Relaxed structures from a DFT study of atomic O adsorbed on hydroxylated monoclinic HfO2(-111), with 2.3 terminal OH, 2.3 bridging OH and 2.3 H2O per nm²

They can include metastable forms and reference structures, such as a clean host or a free molecule. Learned potentials proposed many of the starting structures, and made any amorphous part.

A slab (H24Hf36O85), relaxed in r2SCAN+rVV10 with the first 54 atoms held:
145
Lattice="11.8704 0 0 -4.9449 11.0328 0 0 0 28" pbc="T T F"
H 5.781 0.335 5.001
H 0.175 4.016 5.002
H 6.436 7.677 5
H 2.74 1.61 5.149
H 3.403 8.965 5.148
O 3.085 2.509 5.249
H 2.27 3.106 5.204
H 9.008 5.277 5.155
O -2.521 6.178 5.25
H 8.532 6.772 5.204
O 3.746 9.864 5.249
H 2.93 10.46 5.204
O 6.57 0.337 5.549
O 0.965 4.016 5.55
O 7.226 7.679 5.548
H 7.351 2.435 5.778
H 1.745 6.111 5.779
H -3.86 9.795 5.774
O 7.866 3.129 6.224
O 2.26 6.805 6.224
O -3.345 10.486 6.223
O 10.631 0.476 6.784
O 5.026 4.154 6.785
O -0.58 7.831 6.784
O 4.208 0.469 6.934
O -1.397 4.146 6.936
O 4.867 7.824 6.936
Hf 9.511 2.274 7.338
Hf 3.906 5.952 7.338
Hf -1.699 9.63 7.337
Hf 3.778 2.548 7.42
Hf -1.828 6.225 7.42
Hf 4.438 9.903 7.42
O 8.237 0.675 7.487
O 2.632 4.353 7.487
O -2.974 8.031 7.483
Hf 6.253 0.118 7.598
O 1.75 1.951 7.561
Hf 0.649 3.796 7.598
O 8.016 5.628 7.565
Hf 6.913 7.473 7.598
O 2.41 9.307 7.561
Hf 0.501 0.396 7.899
Hf 6.766 4.074 7.9
Hf 1.161 7.751 7.899
O 5.815 2.093 8.199
O 0.21 5.771 8.199
O 6.476 9.449 8.198
O -0.583 2.231 8.48
O 5.682 5.909 8.48
O 0.077 9.586 8.479
O 8.479 3.11 8.806
O 2.873 6.789 8.806
O -2.731 10.466 8.805
O 3.738 2.841 9.462
O -1.868 6.519 9.455
O 4.393 10.198 9.465
O 6.623 0.165 9.848
O 1.009 3.837 9.839
O 7.276 7.512 9.834
O 0.204 0.293 10.022
O 6.47 3.963 10.024
O 0.867 7.649 10.021
Hf 6.121 9.344 10.348
Hf 5.466 1.995 10.368
Hf -0.145 5.669 10.357
O 4.207 0.417 10.613
Hf -0.269 2.292 10.633
O -1.399 4.09 10.623
Hf 6 5.962 10.616
O 4.871 7.762 10.62
Hf 0.396 9.647 10.614
O 9.642 1.674 10.81
Hf 8.509 3.473 10.823
O 4.036 5.359 10.797
Hf 2.904 7.16 10.811
O -1.566 9.041 10.806
Hf -2.703 10.844 10.805
Hf 2.784 3.779 11.034
Hf -2.819 7.457 11.027
Hf 8.389 0.103 11.063
O 1.769 1.806 11.399
O 8.037 5.477 11.397
O 2.434 9.158 11.409
O 7.23 1.935 11.608
O 1.623 5.613 11.569
O -3.982 9.296 11.563
O 4.518 2.95 11.94
O -1.089 6.616 11.93
O 5.18 10.264 11.938
O -0.273 2.601 12.648
O 6.001 6.256 12.638
O 0.407 9.986 12.622
O 8.838 3.536 12.95
O 3.232 7.193 12.94
O -2.391 10.891 12.936
O 2.423 3.675 13.187
O -3.184 7.364 13.16
O 3.132 11.026 13.221
Hf 1.45 1.693 13.522
Hf 7.756 5.368 13.528
Hf 2.134 9.059 13.532
O 5.592 1.413 13.836
Hf 1.989 5.644 13.802
O 0.903 7.503 13.847
Hf -3.604 9.312 13.787
O 0.225 0.103 13.895
Hf 7.559 1.984 13.891
O 0.006 5.131 13.905
O 6.266 8.712 13.866
Hf 4.45 3.211 13.97
O 6.508 3.806 13.958
Hf -1.135 6.947 13.956
Hf 5.158 10.431 13.965
Hf -1.266 3.595 14.123
Hf 4.984 7.108 14.108
Hf -0.614 10.856 14.082
O 9.662 1.55 14.48
O 4.029 5.269 14.503
O -1.588 8.987 14.473
O 3.214 1.618 14.621
O -2.375 5.389 14.608
O 3.888 8.91 14.647
O 0.399 2.666 15.167
O 6.67 6.331 15.196
O 1.027 10.004 15.173
O 9.295 2.603 15.454
H 7.178 7.053 15.611
H 1.528 10.747 15.597
H 0.913 3.326 15.661
O 7.084 1.337 15.848
O 1.665 5.42 15.848
O -3.963 8.992 15.827
O -0.444 6.971 16.143
H 5.824 2.411 16.205
O 5.1 3.108 16.176
H 0.358 6.364 16.195
H -0.083 7.864 16.244
H 6.615 9.919 16.207
O 5.797 10.511 16.168
H 11.077 0.374 16.318
H 5.559 3.946 16.325
H 2.451 5.418 16.401
H -3.181 8.978 16.385
H 7.824 1.465 16.451

A slab (H24Hf36O85), relaxed in r2SCAN+rVV10 with the first 54 atoms held:
145
Lattice="11.8704 0 0 -4.9449 11.0328 0 0 0 28" pbc="T T F"
H 5.781 0.335 5.001
H 0.175 4.016 5.002
H 6.436 7.677 5
H 2.74 1.61 5.149
H 3.403 8.965 5.148
O 3.085 2.509 5.249
H 2.27 3.106 5.204
H 9.008 5.277 5.155
O -2.521 6.178 5.25
H 8.532 6.772 5.204
O 3.746 9.864 5.249
H 2.93 10.46 5.204
O 6.57 0.337 5.549
O 0.965 4.016 5.55
O 7.226 7.679 5.548
H 7.351 2.435 5.778
H 1.745 6.111 5.779
H -3.86 9.795 5.774
O 7.866 3.129 6.224
O 2.26 6.805 6.224
O -3.345 10.486 6.223
O 10.631 0.476 6.784
O 5.026 4.154 6.785
O -0.58 7.831 6.784
O 4.208 0.469 6.934
O -1.397 4.146 6.936
O 4.867 7.824 6.936
Hf 9.511 2.274 7.338
Hf 3.906 5.952 7.338
Hf -1.699 9.63 7.337
Hf 3.778 2.548 7.42
Hf -1.828 6.225 7.42
Hf 4.438 9.903 7.42
O 8.237 0.675 7.487
O 2.632 4.353 7.487
O -2.974 8.031 7.483
Hf 6.253 0.118 7.598
O 1.75 1.951 7.561
Hf 0.649 3.796 7.598
O 8.016 5.628 7.565
Hf 6.913 7.473 7.598
O 2.41 9.307 7.561
Hf 0.501 0.396 7.899
Hf 6.766 4.074 7.9
Hf 1.161 7.751 7.899
O 5.815 2.093 8.199
O 0.21 5.771 8.199
O 6.476 9.449 8.198
O -0.583 2.231 8.48
O 5.682 5.909 8.48
O 0.077 9.586 8.479
O 8.479 3.11 8.806
O 2.873 6.789 8.806
O -2.731 10.466 8.805
O 3.733 2.843 9.465
O -1.867 6.521 9.462
O 4.398 10.197 9.456
O 6.616 0.156 9.834
O 1.018 3.844 9.848
O 7.275 7.515 9.839
O 0.207 0.294 10.021
O 6.469 3.971 10.022
O 0.865 7.641 10.024
Hf 5.46 1.989 10.348
Hf -0.139 5.673 10.368
Hf 6.121 9.347 10.357
O 4.21 0.407 10.619
Hf -0.264 2.292 10.614
O -1.399 4.095 10.612
Hf 5.996 5.97 10.632
O 4.866 7.768 10.621
Hf 0.394 9.639 10.615
O 9.645 1.686 10.809
Hf 8.507 3.489 10.805
O 4.037 5.353 10.811
Hf 2.903 7.152 10.822
O -1.569 9.037 10.798
Hf -2.701 10.838 10.81
Hf 8.391 0.102 11.027
Hf -2.822 7.458 11.035
Hf 2.784 3.781 11.063
O 1.774 1.804 11.408
O 8.035 5.485 11.398
O 2.431 9.156 11.397
O 7.229 1.941 11.562
O 1.625 5.614 11.608
O -3.982 9.291 11.569
O 4.519 2.908 11.938
O -1.088 6.628 11.94
O 5.174 10.289 11.931
O -0.251 2.636 12.621
O 5.995 6.286 12.647
O 0.398 9.936 12.638
O 8.819 3.537 12.935
O 3.234 7.217 12.949
O -2.372 10.871 12.94
O 8.026 0.01 13.161
O 2.472 3.672 13.22
O -3.183 7.355 13.189
Hf 1.474 1.706 13.531
Hf 7.715 5.372 13.521
Hf 2.151 9.047 13.527
O 0.241 0.151 13.837
Hf 7.606 1.959 13.786
O -0.014 5.093 13.837
Hf -3.615 9.324 13.803
O 5.606 1.359 13.87
O 6.489 3.782 13.887
Hf 1.953 5.663 13.89
O 6.274 8.811 13.916
Hf 4.498 3.077 13.965
Hf -1.155 6.89 13.97
O 0.904 7.484 13.959
Hf 5.13 10.626 13.957
Hf -1.275 3.503 14.081
Hf 4.999 7.276 14.123
Hf -0.622 10.786 14.108
O 9.623 1.634 14.471
O 4.057 5.228 14.474
O -1.574 8.948 14.502
O 3.227 1.556 14.647
O 9.478 5.296 14.621
O 3.89 9.068 14.609
O 0.365 2.649 15.174
O 6.661 6.337 15.169
O 1.064 10.008 15.197
O 3.69 6.278 15.452
H 0.865 3.393 15.597
H 1.572 10.728 15.615
H 7.176 6.987 15.674
O 7.249 1.654 15.828
O 1.478 5.015 15.847
O -3.931 9.132 15.852
O 5.826 10.664 16.14
H 11.128 0.525 16.235
H 5.958 2.58 16.207
O 5.137 3.17 16.166
H 0.219 6.091 16.205
O -0.506 6.786 16.176
H 6.632 10.059 16.191
H 5.469 4.067 16.311
H -0.049 7.625 16.327
H 8.033 1.643 16.385
H -3.144 9.125 16.403
H 2.216 5.141 16.453

A slab (H24Hf36O85), relaxed in r2SCAN+rVV10 with the first 54 atoms held:
145
Lattice="11.8704 0 0 -4.9449 11.0328 0 0 0 28" pbc="T T F"
H 5.781 0.335 5.001
H 0.175 4.016 5.002
H 6.436 7.677 5
H 2.74 1.61 5.149
H 3.403 8.965 5.148
O 3.085 2.509 5.249
H 2.27 3.106 5.204
H 9.008 5.277 5.155
O -2.521 6.178 5.25
H 8.532 6.772 5.204
O 3.746 9.864 5.249
H 2.93 10.46 5.204
O 6.57 0.337 5.549
O 0.965 4.016 5.55
O 7.226 7.679 5.548
H 7.351 2.435 5.778
H 1.745 6.111 5.779
H -3.86 9.795 5.774
O 7.866 3.129 6.224
O 2.26 6.805 6.224
O -3.345 10.486 6.223
O 10.631 0.476 6.784
O 5.026 4.154 6.785
O -0.58 7.831 6.784
O 4.208 0.469 6.934
O -1.397 4.146 6.936
O 4.867 7.824 6.936
Hf 9.511 2.274 7.338
Hf 3.906 5.952 7.338
Hf -1.699 9.63 7.337
Hf 3.778 2.548 7.42
Hf -1.828 6.225 7.42
Hf 4.438 9.903 7.42
O 8.237 0.675 7.487
O 2.632 4.353 7.487
O -2.974 8.031 7.483
Hf 6.253 0.118 7.598
O 1.75 1.951 7.561
Hf 0.649 3.796 7.598
O 8.016 5.628 7.565
Hf 6.913 7.473 7.598
O 2.41 9.307 7.561
Hf 0.501 0.396 7.899
Hf 6.766 4.074 7.9
Hf 1.161 7.751 7.899
O 5.815 2.093 8.199
O 0.21 5.771 8.199
O 6.476 9.449 8.198
O -0.583 2.231 8.48
O 5.682 5.909 8.48
O 0.077 9.586 8.479
O 8.479 3.11 8.806
O 2.873 6.789 8.806
O -2.731 10.466 8.805
O 3.746 2.85 9.458
O -1.875 6.514 9.46
O 4.399 10.207 9.46
O 6.623 0.171 9.848
O 1.014 3.837 9.837
O 7.272 7.516 9.835
O 0.203 0.287 10.023
O 6.468 3.969 10.02
O 0.866 7.646 10.021
Hf 5.466 1.999 10.365
Hf -0.149 5.672 10.361
Hf 6.12 9.348 10.359
O 4.211 0.412 10.601
Hf -0.257 2.286 10.626
O -1.392 4.089 10.622
Hf 5.992 5.969 10.607
O 4.858 7.768 10.609
Hf 0.397 9.649 10.614
O 9.648 1.689 10.824
Hf 8.521 3.493 10.821
O 4.032 5.358 10.812
Hf 2.897 7.157 10.812
O -1.562 9.034 10.803
Hf -2.697 10.832 10.804
Hf 8.396 0.108 11.044
Hf 2.782 3.771 11.035
Hf -2.82 7.456 11.039
O 1.797 1.795 11.372
O 8.012 5.487 11.397
O 2.433 9.159 11.392
O 7.249 1.961 11.589
O 1.61 5.606 11.582
O -3.978 9.286 11.57
O 4.501 2.917 11.942
O -1.084 6.625 11.937
O 5.17 10.274 11.94
O -0.224 2.569 12.632
O 5.992 6.314 12.631
O 0.408 9.991 12.628
O 3.199 7.21 12.943
O -2.37 10.885 12.935
O 8.87 3.627 13.003
O 2.405 3.66 13.185
O -3.17 7.349 13.181
O 3.08 11.029 13.187
Hf 1.496 1.665 13.503
Hf 7.663 5.389 13.517
Hf 2.144 9.064 13.513
Hf 7.608 1.983 13.821
O 6.473 3.808 13.82
Hf 1.947 5.618 13.803
Hf -3.623 9.31 13.81
O 0.243 0.108 13.872
O 5.626 1.412 13.908
O 0.896 7.496 13.857
O 6.262 8.738 13.896
Hf 4.456 3.221 13.975
O -0.106 5.1 13.961
Hf -1.102 6.979 13.967
Hf 5.133 10.555 13.973
Hf 4.953 7.178 14.102
Hf -0.601 10.867 14.097
Hf -1.241 3.393 14.184
O 9.646 1.551 14.462
O 3.992 5.288 14.458
O -1.569 8.996 14.485
O 3.237 1.614 14.63
O 3.871 8.969 14.636
O 9.297 5.648 14.819
O 0.455 2.585 15.201
O 6.558 6.301 15.209
O 1.048 10.003 15.194
O 9.46 4.415 15.598
H 1.568 10.689 15.646
H 0.945 3.286 15.665
H 7.111 6.958 15.666
O 1.648 5.348 15.841
O -3.945 9.029 15.846
O 7.268 1.74 15.853
O 5.166 3.271 16.137
H 5.976 2.664 16.181
H 5.524 4.165 16.245
H 0.33 6.312 16.218
O -0.434 6.959 16.159
H 6.621 9.941 16.201
O 5.808 10.539 16.16
H 11.095 0.398 16.311
H -0.035 7.831 16.285
H 8.042 1.847 16.414
H 2.447 5.338 16.375
H -3.16 9.006 16.401

A slab (H24Hf36O85), relaxed in r2SCAN+rVV10 with the first 54 atoms held:
145
Lattice="11.8704 0 0 -4.9449 11.0328 0 0 0 28" pbc="T T F"
H 5.781 0.335 5.001
H 0.175 4.016 5.002
H 6.436 7.677 5
H 2.74 1.61 5.149
H 3.403 8.965 5.148
O 3.085 2.509 5.249
H 2.27 3.106 5.204
H 9.008 5.277 5.155
O -2.521 6.178 5.25
H 8.532 6.772 5.204
O 3.746 9.864 5.249
H 2.93 10.46 5.204
O 6.57 0.337 5.549
O 0.965 4.016 5.55
O 7.226 7.679 5.548
H 7.351 2.435 5.778
H 1.745 6.111 5.779
H -3.86 9.795 5.774
O 7.866 3.129 6.224
O 2.26 6.805 6.224
O -3.345 10.486 6.223
O 10.631 0.476 6.784
O 5.026 4.154 6.785
O -0.58 7.831 6.784
O 4.208 0.469 6.934
O -1.397 4.146 6.936
O 4.867 7.824 6.936
Hf 9.511 2.274 7.338
Hf 3.906 5.952 7.338
Hf -1.699 9.63 7.337
Hf 3.778 2.548 7.42
Hf -1.828 6.225 7.42
Hf 4.438 9.903 7.42
O 8.237 0.675 7.487
O 2.632 4.353 7.487
O -2.974 8.031 7.483
Hf 6.253 0.118 7.598
O 1.75 1.951 7.561
Hf 0.649 3.796 7.598
O 8.016 5.628 7.565
Hf 6.913 7.473 7.598
O 2.41 9.307 7.561
Hf 0.501 0.396 7.899
Hf 6.766 4.074 7.9
Hf 1.161 7.751 7.899
O 5.815 2.093 8.199
O 0.21 5.771 8.199
O 6.476 9.449 8.198
O -0.583 2.231 8.48
O 5.682 5.909 8.48
O 0.077 9.586 8.479
O 8.479 3.11 8.806
O 2.873 6.789 8.806
O -2.731 10.466 8.805
O 3.746 2.851 9.458
O -1.875 6.514 9.46
O 4.399 10.207 9.46
O 6.624 0.171 9.848
O 1.014 3.838 9.837
O 7.273 7.516 9.835
O 0.203 0.287 10.023
O 6.468 3.969 10.02
O 0.866 7.646 10.021
Hf 5.466 2 10.365
Hf -0.149 5.672 10.361
Hf 6.12 9.348 10.359
O 4.211 0.412 10.6
Hf -0.256 2.286 10.626
O -1.392 4.089 10.622
Hf 5.992 5.969 10.607
O 4.859 7.768 10.609
Hf 0.397 9.649 10.614
O 9.648 1.69 10.824
Hf 8.521 3.493 10.822
O 4.032 5.358 10.812
Hf 2.897 7.157 10.812
O -1.562 9.035 10.803
Hf -2.696 10.833 10.804
Hf 8.396 0.108 11.044
Hf 2.782 3.771 11.035
Hf -2.82 7.456 11.039
O 1.797 1.795 11.372
O 8.012 5.487 11.397
O 2.433 9.16 11.391
O 7.249 1.961 11.589
O 1.61 5.606 11.582
O -3.978 9.286 11.57
O 4.502 2.917 11.943
O -1.084 6.624 11.937
O 5.17 10.275 11.94
O -0.224 2.569 12.632
O 5.991 6.312 12.631
O 0.409 9.991 12.628
O 3.199 7.21 12.943
O -2.37 10.886 12.935
O 8.87 3.628 13.003
O 2.404 3.661 13.185
O -3.17 7.349 13.181
O 3.08 11.03 13.187
Hf 1.496 1.665 13.503
Hf 7.663 5.389 13.518
Hf 2.144 9.065 13.512
Hf 7.609 1.983 13.822
O 6.474 3.808 13.824
Hf 1.947 5.619 13.803
Hf -3.623 9.31 13.809
O 0.243 0.108 13.873
O 5.626 1.412 13.908
O 0.896 7.497 13.854
O 6.261 8.738 13.894
Hf 4.455 3.222 13.975
O -0.105 5.1 13.963
Hf -1.102 6.98 13.967
Hf 5.133 10.555 13.973
Hf 4.954 7.178 14.102
Hf -0.601 10.868 14.097
Hf -1.241 3.395 14.183
O 9.646 1.552 14.461
O 3.993 5.288 14.459
O -1.57 8.997 14.485
O 3.236 1.615 14.63
O 3.871 8.969 14.636
O 9.298 5.647 14.818
O 0.454 2.585 15.201
O 6.56 6.304 15.209
O 1.047 10.002 15.194
O 9.459 4.414 15.598
H 1.567 10.687 15.647
H 0.945 3.284 15.667
H 7.112 6.964 15.662
O 1.65 5.359 15.843
O -3.947 9.024 15.845
O 7.268 1.736 15.854
O 5.164 3.268 16.139
H 5.973 2.661 16.182
H 5.522 4.161 16.248
H 0.335 6.324 16.218
O -0.432 6.968 16.158
H 6.62 9.94 16.201
O 5.808 10.54 16.16
H 11.096 0.398 16.31
H -0.035 7.842 16.28
H 8.042 1.843 16.415
H 2.451 5.349 16.375
H -3.162 9 16.4
